Relaxed point defects in Ga12P11Sb (Cm)

Each is one defect in a periodic cell, named by the atoms that it adds and removes. Nearby atoms may have rearranged, and its site needn't be the most stable one. Unless it was free, the lattice is the bulk crystal's, which may come from another functional.

One interstitial Ga atom (Ga37P33Sb3, charge +3), relaxed in r2SCAN+rVV10:
73
Lattice="0 11.6034 0 10.0533 5.8017 -0.0003 0.0004 0 -12.7745" pbc="T T T"
Ga 2.201 3.893 -12.756
Ga 2.196 7.718 -12.762
Ga 5.567 9.719 -12.772
Ga 2.244 11.617 -12.773
Ga 7.758 5.796 -11.533
P 2.297 3.885 -10.379
P 5.589 5.818 -10.367
P 2.29 7.706 -10.387
Sb 8.957 7.82 -10.374
P 5.498 9.707 -10.402
P 2.295 11.608 -10.404
Sb 8.956 11.603 -10.41
P 5.511 13.532 -10.408
Sb 8.98 15.398 -10.355
Ga 4.484 3.842 -9.586
Ga 4.47 7.789 -9.584
Ga 4.452 11.626 -9.56
Ga 1.355 1.921 -9.498
Ga 1.282 5.792 -9.462
Ga 1.377 9.677 -9.493
Ga 7.564 9.739 -9.41
Ga 7.578 13.478 -9.417
Ga 7.684 5.813 -9.082
P 1.158 1.94 -7.16
P 4.478 3.886 -7.212
P 4.477 7.761 -7.21
P 1.171 9.678 -7.158
P 4.472 11.632 -7.194
P 1.146 5.807 -7.131
P 7.778 9.694 -7.101
P 7.786 13.547 -7.107
P 7.808 5.814 -6.849
Ga 2.263 3.876 -6.371
Ga 2.264 7.736 -6.368
Ga 8.989 7.816 -6.362
Ga 5.543 9.696 -6.356
Ga 2.264 11.616 -6.355
Ga 8.948 11.618 -6.381
Ga 5.553 13.562 -6.355
Ga 9.001 15.418 -6.37
Ga 5.482 5.824 -6.335
P 2.239 3.868 -4.006
P 5.503 5.819 -3.981
P 2.237 7.733 -4.006
P 8.964 7.78 -4.002
P 5.538 9.69 -4.005
P 2.242 11.608 -3.995
P 8.943 11.604 -4.016
P 5.548 13.55 -4.003
P 8.977 15.431 -4.009
Ga 7.801 5.799 -3.541
Ga 7.768 9.695 -3.281
Ga 7.781 13.521 -3.28
Ga 1.154 1.937 -3.217
Ga 4.444 3.857 -3.192
Ga 1.13 5.799 -3.23
Ga 4.442 7.778 -3.194
Ga 1.162 9.671 -3.221
Ga 4.458 11.621 -3.19
P 7.763 5.821 -1.075
P 1.13 5.804 -0.86
P 7.74 9.724 -0.922
P 7.758 13.527 -0.919
P 1.16 1.938 -0.84
P 4.423 3.836 -0.811
P 4.414 7.818 -0.812
P 1.174 9.681 -0.843
P 4.455 11.632 -0.814
Ga 8.946 7.835 -0.343
Ga 8.967 15.409 -0.339
Ga 5.426 5.829 -0.21
Ga 8.934 11.618 -0.206
Ga 5.579 13.539 -0.002

One interstitial Ga atom (Ga37P33Sb3, charge +1), relaxed in r2SCAN+rVV10:
73
Lattice="0 11.6034 0 10.0533 5.8017 -0.0003 0.0004 0 -12.7745" pbc="T T T"
P 2.328 3.799 -10.423
P 5.53 5.794 -10.391
P 2.284 7.732 -10.378
Sb 8.944 7.749 -10.414
P 5.533 9.661 -10.391
Sb 8.928 11.59 -10.424
P 2.333 11.665 -10.427
P 5.478 13.524 -10.438
Sb 8.939 15.52 -10.426
Ga 4.486 3.865 -9.58
Ga 1.344 5.682 -9.554
Ga 4.474 7.728 -9.58
Ga 1.347 9.776 -9.56
Ga 4.484 11.588 -9.579
Ga 1.277 1.925 -9.496
Ga 7.543 13.562 -9.489
Ga 7.632 5.836 -9.418
Ga 7.632 9.664 -9.414
Ga 10.031 13.545 -8.458
P 4.497 3.873 -7.205
P 4.503 7.739 -7.199
P 1.183 9.684 -7.152
P 4.496 11.601 -7.2
P 1.169 1.926 -7.148
P 1.179 5.772 -7.144
P 7.799 5.823 -7.097
P 7.798 9.658 -7.095
P 7.801 13.538 -7.102
Ga 8.973 7.739 -6.371
Ga 2.294 3.828 -6.334
Ga 5.567 5.806 -6.343
Ga 2.319 7.73 -6.329
Ga 5.569 9.669 -6.342
Ga 2.304 11.633 -6.336
Ga 8.947 11.56 -6.334
Ga 5.535 13.532 -6.346
Ga 8.951 15.52 -6.338
P 2.272 3.852 -3.981
P 5.571 5.797 -3.99
P 2.272 7.726 -3.976
P 8.972 7.728 -4.012
P 5.572 9.657 -3.989
P 2.278 11.601 -3.984
P 8.973 11.593 -3.985
P 5.572 13.53 -3.996
P 8.974 15.471 -3.988
Ga 7.813 5.803 -3.264
Ga 7.814 9.655 -3.265
Ga 7.816 13.533 -3.272
Ga 1.153 1.923 -3.213
Ga 4.489 3.863 -3.176
Ga 1.165 5.788 -3.209
Ga 4.489 7.727 -3.157
Ga 1.168 9.666 -3.211
Ga 4.493 11.591 -3.175
P 1.157 1.932 -0.856
P 7.806 5.811 -0.909
P 7.808 9.672 -0.913
P 7.808 13.544 -0.918
P 4.493 3.871 -0.808
P 1.172 5.799 -0.841
P 4.493 7.737 -0.782
P 1.172 9.672 -0.842
P 4.496 11.598 -0.808
Ga 8.95 7.74 -0.215
Ga 8.954 11.61 -0.24
Ga 8.954 15.476 -0.24
Ga 2.26 3.854 -0.031
Ga 5.612 5.8 -0.005
Ga 2.257 7.736 -0.004
Ga 5.616 9.672 -0.003
Ga 2.263 11.616 -0.034
Ga 5.603 13.537 -0.044

One interstitial Ga atom (Ga37P33Sb3, charge +2, atomic moments summing to 0.6 μB), relaxed in r2SCAN+rVV10:
73
Lattice="0 11.6034 0 10.0533 5.8017 -0.0003 0.0004 0 -12.7745" pbc="T T T"
Ga 2.202 3.885 -12.765
Ga 2.198 7.732 -12.77
Ga 7.738 5.8 -11.517
P 2.29 3.879 -10.384
P 5.551 5.813 -10.385
P 2.288 7.714 -10.392
Sb 8.961 7.818 -10.385
P 5.5 9.693 -10.403
P 2.291 11.605 -10.4
Sb 8.945 11.604 -10.415
P 5.511 13.541 -10.405
Sb 8.978 15.395 -10.373
Ga 4.473 3.856 -9.584
Ga 4.469 7.768 -9.585
Ga 4.457 11.622 -9.576
Ga 1.339 1.923 -9.497
Ga 1.277 5.794 -9.483
Ga 1.353 9.674 -9.493
Ga 7.576 9.724 -9.42
Ga 7.588 13.491 -9.42
Ga 7.684 5.801 -9.051
P 1.163 1.938 -7.157
P 4.48 3.885 -7.209
P 4.479 7.76 -7.209
P 1.172 9.679 -7.154
P 4.477 11.629 -7.205
P 1.148 5.809 -7.144
P 7.783 9.695 -7.108
P 7.789 13.549 -7.107
P 7.811 5.82 -6.803
Ga 2.265 3.877 -6.375
Ga 2.265 7.736 -6.369
Ga 8.994 7.822 -6.351
Ga 5.547 9.696 -6.361
Ga 2.271 11.614 -6.356
Ga 8.951 11.62 -6.384
Ga 5.554 13.559 -6.357
Ga 9.001 15.422 -6.358
Ga 5.483 5.824 -6.324
P 2.242 3.873 -4.012
P 5.51 5.816 -3.977
P 2.242 7.733 -4.008
P 8.974 7.786 -4
P 5.543 9.687 -4.009
P 2.251 11.611 -3.998
P 8.946 11.607 -4.019
P 5.548 13.549 -4.005
P 8.983 15.429 -4.006
Ga 7.81 5.803 -3.5
Ga 7.776 9.697 -3.28
Ga 7.784 13.524 -3.279
Ga 1.161 1.942 -3.218
Ga 4.444 3.86 -3.191
Ga 1.132 5.801 -3.228
Ga 4.446 7.772 -3.193
Ga 1.165 9.672 -3.223
Ga 4.465 11.619 -3.184
P 7.754 5.82 -1.083
P 1.165 1.941 -0.851
P 1.13 5.807 -0.858
P 1.169 9.684 -0.854
P 7.746 9.727 -0.93
P 7.758 13.525 -0.925
P 4.414 3.832 -0.819
P 4.413 7.814 -0.822
P 4.455 11.627 -0.807
Ga 8.949 7.83 -0.332
Ga 8.959 15.418 -0.33
Ga 5.414 5.824 -0.17
Ga 8.928 11.62 -0.212
Ga 5.57 9.71 -0.003
Ga 2.237 11.617 -0.001
Ga 5.578 13.543 -0.005

Sb in place of one Ga atom (Ga35P33Sb4, charge +1, atomic moments summing to 0.5 μB), loosely relaxed in r2SCAN+rVV10:
72
Lattice="0 11.6034 0 10.0533 5.8017 -0.0003 0.0004 0 -12.7745" pbc="T T T"
P 5.236 5.785 -10.588
Sb 8.992 7.841 -10.486
P 2.235 3.844 -10.391
P 2.234 7.748 -10.391
P 5.53 9.657 -10.398
P 2.295 11.594 -10.39
Sb 8.938 11.622 -10.424
P 5.525 13.529 -10.395
Sb 8.959 15.443 -10.44
Ga 4.406 3.82 -9.599
Ga 4.415 7.76 -9.596
Ga 4.475 11.591 -9.584
Ga 1.297 1.895 -9.483
Ga 1.272 5.793 -9.503
Ga 1.294 9.692 -9.472
Sb 7.49 5.881 -9.366
Ga 7.631 9.701 -9.426
Ga 7.626 13.539 -9.423
P 4.513 3.879 -7.218
P 1.167 5.797 -7.156
P 4.518 7.722 -7.216
P 4.494 11.605 -7.206
P 1.189 1.929 -7.141
P 1.193 9.659 -7.131
P 7.817 9.664 -7.106
P 7.817 13.535 -7.102
P 7.905 5.785 -6.815
Ga 2.296 3.875 -6.377
Ga 2.3 7.714 -6.371
Ga 5.575 9.673 -6.37
Ga 8.972 11.6 -6.381
Ga 5.575 13.538 -6.367
Ga 5.578 5.801 -6.324
Ga 9.024 7.792 -6.318
Ga 2.29 11.6 -6.343
Ga 9.031 15.396 -6.309
P 2.256 3.861 -4.015
P 5.547 5.796 -3.978
P 2.255 7.724 -4.01
P 8.972 7.749 -3.969
P 5.561 9.669 -4.015
P 2.262 11.595 -3.985
P 8.961 11.597 -4.016
P 5.567 13.53 -4.012
P 8.976 15.443 -3.964
Ga 7.807 5.794 -3.301
Ga 7.797 9.678 -3.27
Ga 7.802 13.519 -3.263
Ga 1.165 1.93 -3.211
Ga 4.462 3.843 -3.195
Ga 1.149 5.79 -3.223
Ga 4.462 7.749 -3.195
Ga 1.165 9.656 -3.205
Ga 4.48 11.601 -3.178
P 1.149 5.801 -0.852
P 7.758 5.816 -0.938
P 7.78 9.692 -0.921
P 7.786 13.545 -0.911
P 1.148 1.929 -0.848
P 4.444 3.835 -0.831
P 4.439 7.78 -0.832
P 1.142 9.677 -0.839
P 4.471 11.61 -0.799
Ga 8.921 7.742 -0.299
Ga 8.916 15.5 -0.267
Ga 5.517 5.808 -0.15
Ga 8.939 11.615 -0.224
Ga 2.225 3.866 -0.003
Ga 2.221 7.739 -0.004
Ga 5.59 9.68 -0.011
Ga 2.239 11.605 -0.004
Ga 5.594 13.537 -0.008

Ga in place of one P atom (Ga37P32Sb3, charge -1, atomic moments summing to 0.6 μB), relaxed in r2SCAN+rVV10:
72
Lattice="0 11.6034 0 10.0533 5.8017 -0.0003 0.0004 0 -12.7745" pbc="T T T"
Ga 2.284 3.903 -12.748
Ga 2.218 7.772 -12.684
P 2.318 3.835 -10.356
P 5.535 5.791 -10.389
Sb 8.952 7.723 -10.424
P 5.536 9.658 -10.392
P 2.289 11.591 -10.386
Sb 8.931 11.585 -10.441
P 5.543 13.523 -10.391
Sb 8.942 15.462 -10.42
P 2.296 7.75 -10.326
Ga 4.486 3.849 -9.573
Ga 4.483 7.721 -9.57
Ga 4.472 11.593 -9.59
Ga 1.289 1.915 -9.504
Ga 1.277 5.771 -9.516
Ga 1.273 9.671 -9.484
Ga 7.65 5.793 -9.439
Ga 7.648 9.648 -9.442
Ga 7.66 13.514 -9.438
P 1.149 1.917 -7.156
P 4.493 3.869 -7.199
P 1.146 5.791 -7.158
P 4.488 7.735 -7.193
P 4.473 11.603 -7.2
P 7.791 5.806 -7.103
P 1.146 9.673 -7.138
P 7.787 9.667 -7.116
P 7.791 13.548 -7.115
Ga 2.272 3.849 -6.385
Ga 2.265 7.732 -6.371
Ga 8.953 7.74 -6.383
Ga 8.937 11.608 -6.4
Ga 5.557 13.537 -6.352
Ga 8.949 15.476 -6.375
Ga 5.557 5.802 -6.338
Ga 5.555 9.672 -6.348
Ga 2.262 11.6 -6.343
P 8.924 11.587 -4.059
P 2.251 3.835 -4.046
P 5.545 5.793 -3.98
P 2.231 7.698 -4.018
P 8.953 7.724 -4.016
P 5.538 9.652 -3.989
P 2.248 11.578 -3.982
P 5.543 13.53 -3.997
P 8.948 15.461 -4.01
Ga 7.796 5.794 -3.264
Ga 7.791 9.662 -3.276
Ga 7.792 13.517 -3.277
Ga 1.15 1.925 -3.211
Ga 4.443 3.856 -3.159
Ga 1.102 5.739 -3.217
Ga 4.432 7.722 -3.16
Ga 1.145 9.63 -3.209
Ga 4.466 11.595 -3.161
Ga 1.177 5.802 -0.85
P 7.797 5.843 -0.913
P 7.799 9.709 -0.923
P 7.747 13.594 -0.928
P 1.176 1.949 -0.842
P 4.497 3.856 -0.783
P 4.456 7.746 -0.779
P 1.149 9.686 -0.839
P 4.471 11.608 -0.783
Ga 8.916 11.708 -0.256
Ga 8.958 7.78 -0.23
Ga 8.93 15.501 -0.227
Ga 5.594 5.807 -0.011
Ga 5.609 9.676 -0.007
Ga 2.225 11.618 -0.005
Ga 5.595 13.552 -0.006

P in place of one Ga atom (Ga95P89Sb8, charge +2), relaxed in r2SCAN+rVV10:
192
Lattice="-0.0004 -7.7356 12.7745 -0.0004 7.7356 12.7745 -20.1067 0 0.0007" pbc="T T T"
P -17.816 0.001 2.386
Sb -11.167 0.001 2.36
P -4.407 0 2.457
Ga -15.62 0 3.192
Ga -18.795 -1.915 3.295
Ga -12.455 -1.937 3.347
Ga -8.782 0.002 3.281
P -2.36 0.003 3.291
Ga -18.795 1.917 3.294
Ga -12.455 1.939 3.346
P -2.274 0.002 5.535
P -5.591 -1.953 5.589
P -18.95 -1.938 5.632
P -15.639 0.002 5.575
P -8.911 0.003 5.63
P -18.95 1.94 5.631
P -5.592 1.958 5.587
P -12.325 -1.932 5.676
P -12.324 1.935 5.675
Ga -1.092 -1.973 6.347
Ga -1.091 1.976 6.347
Ga -17.841 -3.887 6.422
Ga -11.164 -3.865 6.394
Ga -4.521 -3.886 6.443
Ga -14.56 -1.934 6.421
Ga -7.818 -1.934 6.422
Ga -17.837 0.001 6.423
Ga -11.167 0.002 6.397
Ga -4.549 0.003 6.377
Ga -14.56 1.938 6.421
Ga -7.818 1.941 6.422
Ga -17.841 3.888 6.422
Ga -11.164 3.868 6.395
Ga -4.522 3.891 6.443
P -1.1 -1.917 8.721
P -4.476 0.002 8.74
P -1.099 1.921 8.72
P -17.849 -3.869 8.785
P -11.14 -3.867 8.76
P -4.498 -3.873 8.796
P -14.543 -1.936 8.781
P -7.799 -1.931 8.782
P -17.837 0.001 8.778
P -11.148 0.001 8.763
P -14.543 1.935 8.78
P -7.801 1.933 8.782
P -17.849 3.871 8.784
P -11.14 3.868 8.761
P -4.497 3.877 8.796
Ga -2.249 -3.862 9.484
Ga -18.957 -1.928 9.539
Ga -12.298 -1.936 9.507
Ga -2.249 0.002 9.492
Ga -18.956 1.931 9.539
Ga -12.298 1.937 9.507
Ga -2.248 3.866 9.484
Ga -5.589 -5.811 9.616
Ga -15.63 -3.868 9.609
Ga -8.907 -3.868 9.568
Ga -5.587 -1.927 9.59
Ga -15.62 -0.001 9.61
Ga -8.916 0.001 9.565
Ga -5.587 1.931 9.589
Ga -15.629 3.865 9.608
Ga -8.907 3.871 9.568
Ga -5.588 5.815 9.616
P -2.262 -0.001 11.845
P -18.962 -5.801 11.944
P -12.318 -5.797 11.857
P -8.901 -3.87 11.937
P -2.261 -3.861 11.851
P -18.959 -1.932 11.912
P -12.317 -1.935 11.86
P -8.912 0.001 11.932
P -18.96 1.933 11.912
P -12.317 1.942 11.861
P -8.901 3.874 11.937
P -2.259 3.863 11.851
P -18.962 5.802 11.945
P -12.318 5.805 11.856
P -5.579 -5.807 12.007
P -15.64 -3.868 11.986
P -5.583 -1.926 11.972
P -15.634 0.001 11.985
P -5.584 1.929 11.971
P -15.639 3.869 11.986
P -5.579 5.81 12.007
Ga -1.125 -5.804 12.526
Ga -1.11 -1.929 12.538
Ga -1.111 1.929 12.537
Ga -1.124 5.807 12.526
Ga -11.172 -3.867 12.561
Ga -11.182 0.004 12.557
Ga -11.172 3.875 12.56
Ga -17.86 -7.735 12.772
Ga -14.508 -5.8 12.773
Ga -7.825 -5.806 12.782
Ga -17.868 -3.861 12.77
Ga -4.459 -3.857 12.753
Ga -14.508 -1.935 12.773
Ga -7.822 -1.93 12.775
Ga -17.866 0.001 12.765
Ga -4.456 0.002 12.761
Ga -14.508 1.936 12.773
Ga -7.823 1.933 12.773
Ga -17.867 3.861 12.769
Ga -4.459 3.861 12.751
Ga -14.507 5.801 12.772
Ga -7.825 5.811 12.783
Sb -11.14 -3.877 15.136
P -4.535 -3.836 15.145
Sb -1.085 -1.943 15.119
Sb -11.188 0.001 15.134
P -4.511 0.003 15.148
Sb -1.085 1.943 15.119
P -4.535 3.839 15.143
Sb -11.141 3.879 15.135
P -14.569 -5.802 15.159
P -7.725 -5.828 15.171
Sb -1.142 -5.738 15.165
P -17.837 -3.873 15.162
P -14.571 -1.945 15.161
P -7.767 -1.922 15.163
P -17.805 0.001 15.157
P -14.571 1.947 15.161
P -7.768 1.926 15.162
P -17.838 3.875 15.161
Sb -1.143 5.741 15.166
P -14.569 5.803 15.159
P -7.724 5.832 15.172
Ga -5.558 -5.758 15.997
Ga -15.638 -3.876 15.966
Ga -8.746 -3.873 16.047
Ga -5.6 -1.907 15.97
Ga -15.619 0.001 15.963
Ga -5.601 1.912 15.969
Ga -15.638 3.878 15.967
Ga -8.747 3.876 16.047
Ga -5.557 5.759 15.998
Ga -18.806 -1.925 16.054
Ga -12.453 -1.949 16.121
Ga -8.798 0.002 16.051
Ga -2.409 0 16.115
Ga -18.806 1.926 16.053
Ga -12.453 1.95 16.121
Ga -2.471 -3.807 16.16
Ga -2.471 3.809 16.158
P -15.642 0.001 18.349
P -15.642 -3.866 18.351
P -8.909 -3.86 18.401
P -18.963 -1.927 18.401
P -5.592 -1.926 18.353
P -8.915 0.003 18.406
P -2.273 0.002 18.446
P -18.962 1.928 18.401
P -5.591 1.931 18.353
P -15.642 3.869 18.351
P -8.909 3.867 18.401
P -2.284 -3.839 18.468
P -12.325 -1.936 18.451
P -12.325 1.938 18.451
P -2.284 3.842 18.467
Ga -14.56 -1.931 19.194
Ga -7.804 -1.926 19.197
Ga -1.095 -1.913 19.173
Ga -17.843 0 19.198
Ga -11.169 0.002 19.167
Ga -4.511 0.003 19.195
Ga -14.56 1.934 19.194
Ga -7.804 1.933 19.195
Ga -1.095 1.916 19.174
P -1.088 -1.933 21.537
P -11.149 0.001 21.533
P -1.088 1.937 21.538
P -14.545 -1.937 21.555
P -7.797 -1.929 21.564
P -17.845 0 21.567
P -4.49 0.002 21.558
P -14.545 1.936 21.555
P -7.797 1.933 21.563
Ga -18.956 -1.933 22.339
Ga -12.298 -1.935 22.277
Ga -8.917 0.002 22.338
Ga -2.247 0.002 22.256
Ga -18.956 1.934 22.339
Ga -12.299 1.936 22.278
Ga -15.624 -0.001 22.38
P -2.257 0.002 24.627
P -8.909 0.002 24.707
P -15.635 0.001 24.758
Ga -11.18 0.004 25.332
Ga -4.431 0.001 25.531

Sb in place of one Ga atom (Ga95P88Sb9, charge +2), loosely relaxed in r2SCAN+rVV10:
192
Lattice="-0.0004 -7.7356 12.7745 -0.0004 7.7356 12.7745 -20.1067 0 0.0007" pbc="T T T"
P -17.825 0.001 2.384
Sb -11.17 0.003 2.358
P -4.604 0.003 2.359
Ga -15.626 0.002 3.192
Ga -18.744 -1.94 3.305
Ga -12.456 -1.93 3.348
Ga -8.789 0.002 3.28
Sb -2.296 -0.009 3.265
Ga -18.744 1.943 3.305
Ga -12.454 1.937 3.348
P -18.942 -1.934 5.64
P -5.595 -1.947 5.584
P -15.636 0.003 5.577
P -8.913 0.006 5.63
P -18.946 1.938 5.64
P -5.595 1.956 5.584
P -12.324 -1.931 5.676
P -12.324 1.937 5.676
P -2.27 0.002 5.768
Ga -17.831 -3.884 6.424
Ga -11.168 -3.866 6.395
Ga -4.523 -3.88 6.438
Ga -1.069 -1.979 6.407
Ga -14.557 -1.932 6.424
Ga -7.82 -1.931 6.421
Ga -17.829 0.003 6.436
Ga -11.168 0.003 6.396
Ga -4.579 0.005 6.427
Ga -14.557 1.94 6.423
Ga -7.82 1.944 6.422
Ga -1.072 1.982 6.409
Ga -17.835 3.886 6.423
Ga -11.168 3.872 6.395
Ga -4.525 3.89 6.439
P -17.839 -3.867 8.785
P -11.144 -3.865 8.76
P -4.497 -3.863 8.788
P -14.541 -1.933 8.783
P -7.802 -1.93 8.782
P -1.083 -1.93 8.762
P -17.836 0.002 8.792
P -11.146 0.004 8.76
P -4.495 0.004 8.779
P -14.54 1.935 8.782
P -7.802 1.936 8.783
P -1.084 1.933 8.765
P -17.84 3.87 8.785
P -11.144 3.871 8.76
P -4.497 3.873 8.789
Ga -2.252 -3.866 9.487
Ga -12.296 -1.932 9.505
Ga -2.25 0.001 9.498
Ga -12.296 1.938 9.505
Ga -2.252 3.868 9.49
Ga -5.595 -5.797 9.6
Ga -15.621 -3.867 9.611
Ga -8.914 -3.865 9.564
Ga -18.942 -1.933 9.562
Ga -5.596 -1.931 9.605
Ga -15.616 0.001 9.615
Ga -8.916 0.003 9.564
Ga -18.941 1.936 9.563
Ga -5.595 1.941 9.606
Ga -15.621 3.868 9.61
Ga -8.913 3.871 9.564
Ga -5.595 5.807 9.601
P -2.273 -3.852 11.843
P -2.267 0.001 11.85
P -2.272 3.856 11.846
P -18.943 -5.796 11.925
P -12.319 -5.796 11.856
P -8.909 -3.864 11.933
P -18.955 -1.932 11.93
P -12.318 -1.93 11.856
P -8.91 0.004 11.931
P -18.955 1.933 11.931
P -12.318 1.941 11.856
P -8.909 3.872 11.932
P -18.943 5.8 11.927
P -12.32 5.807 11.855
P -5.598 -5.789 11.983
P -15.631 -3.865 11.987
P -5.591 -1.924 11.982
P -15.634 0.002 11.989
P -5.591 1.931 11.982
P -15.633 3.868 11.986
P -5.596 5.797 11.983
Ga -1.108 -5.78 12.481
Ga -1.113 -1.927 12.539
Ga -1.113 1.93 12.54
Ga -1.107 5.786 12.484
Ga -11.179 -3.862 12.557
Ga -11.18 0.006 12.554
Ga -11.179 3.875 12.557
Ga -14.506 -5.799 12.775
Ga -7.838 -5.801 12.778
Ga -17.856 -3.859 12.777
Ga -4.466 -3.857 12.754
Ga -14.504 -1.93 12.776
Ga -7.83 -1.929 12.778
Ga -17.861 0 12.781
Ga -4.46 0.003 12.768
Ga -14.504 1.934 12.776
Ga -7.83 1.937 12.779
Ga -17.856 3.861 12.776
Ga -4.466 3.863 12.755
Ga -14.506 5.802 12.774
Ga -7.836 5.807 12.778
Sb -1.021 -5.539 15.084
Sb -11.166 -3.867 15.133
P -4.537 -3.847 15.148
Sb -1.085 -1.919 15.125
Sb -11.169 0.001 15.129
Sb -1.086 1.922 15.126
Sb -11.168 3.874 15.133
P -4.537 3.852 15.148
Sb -1.02 5.537 15.084
P -14.567 -5.804 15.161
P -7.77 -5.806 15.167
P -17.789 -3.855 15.169
P -14.558 -1.929 15.161
P -7.773 -1.929 15.165
P -17.803 0.002 15.169
P -4.515 0.002 15.156
P -14.557 1.933 15.161
P -7.774 1.934 15.166
P -17.792 3.858 15.168
P -14.569 5.807 15.161
P -7.768 5.811 15.168
Ga -5.612 -5.745 15.989
Ga -15.603 -3.863 15.969
Ga -8.782 -3.862 16.05
Ga -5.606 -1.913 15.969
Ga -15.618 0.002 15.966
Ga -8.789 0.002 16.049
Ga -5.605 1.918 15.968
Ga -15.604 3.865 15.968
Ga -8.783 3.868 16.049
Ga -5.61 5.752 15.989
Ga -18.799 -1.927 16.06
Ga -12.449 -1.93 16.124
Ga -2.416 0 16.127
Ga -18.801 1.931 16.059
Ga -12.448 1.934 16.123
Ga -2.48 -3.772 16.177
Ga -2.479 3.775 16.175
P -15.638 0.003 18.349
P -15.636 -3.863 18.352
P -8.915 -3.859 18.402
P -18.964 -1.928 18.407
P -5.593 -1.922 18.352
P -8.915 0.006 18.402
P -18.961 1.932 18.406
P -5.591 1.932 18.352
P -15.634 3.868 18.351
P -8.916 3.872 18.401
P -2.278 -3.85 18.482
P -12.326 -1.93 18.452
P -2.272 0.002 18.454
P -12.324 1.935 18.452
P -2.277 3.854 18.481
Ga -14.56 -1.927 19.196
Ga -7.809 -1.925 19.191
Ga -1.097 -1.914 19.183
Ga -17.84 0.002 19.192
Ga -11.166 0.002 19.169
Ga -4.512 0.005 19.201
Ga -14.558 1.934 19.197
Ga -7.808 1.938 19.19
Ga -1.095 1.918 19.181
P -1.087 -1.93 21.549
P -11.146 0.004 21.534
P -1.086 1.934 21.546
P -14.543 -1.934 21.556
P -7.802 -1.931 21.555
P -17.838 0 21.557
P -4.49 0.005 21.566
P -14.542 1.936 21.557
P -7.802 1.938 21.555
Ga -18.945 -1.931 22.328
Ga -12.298 -1.931 22.277
Ga -8.914 0.003 22.333
Ga -2.247 0.002 22.279
Ga -18.944 1.933 22.326
Ga -12.297 1.937 22.278
Ga -15.621 0.001 22.381
P -8.913 0.003 24.702
P -2.26 0.002 24.66
P -15.632 0.002 24.759
Ga -11.182 0.006 25.329
Ga -17.859 0.002 25.54
Ga -4.479 0.005 25.483
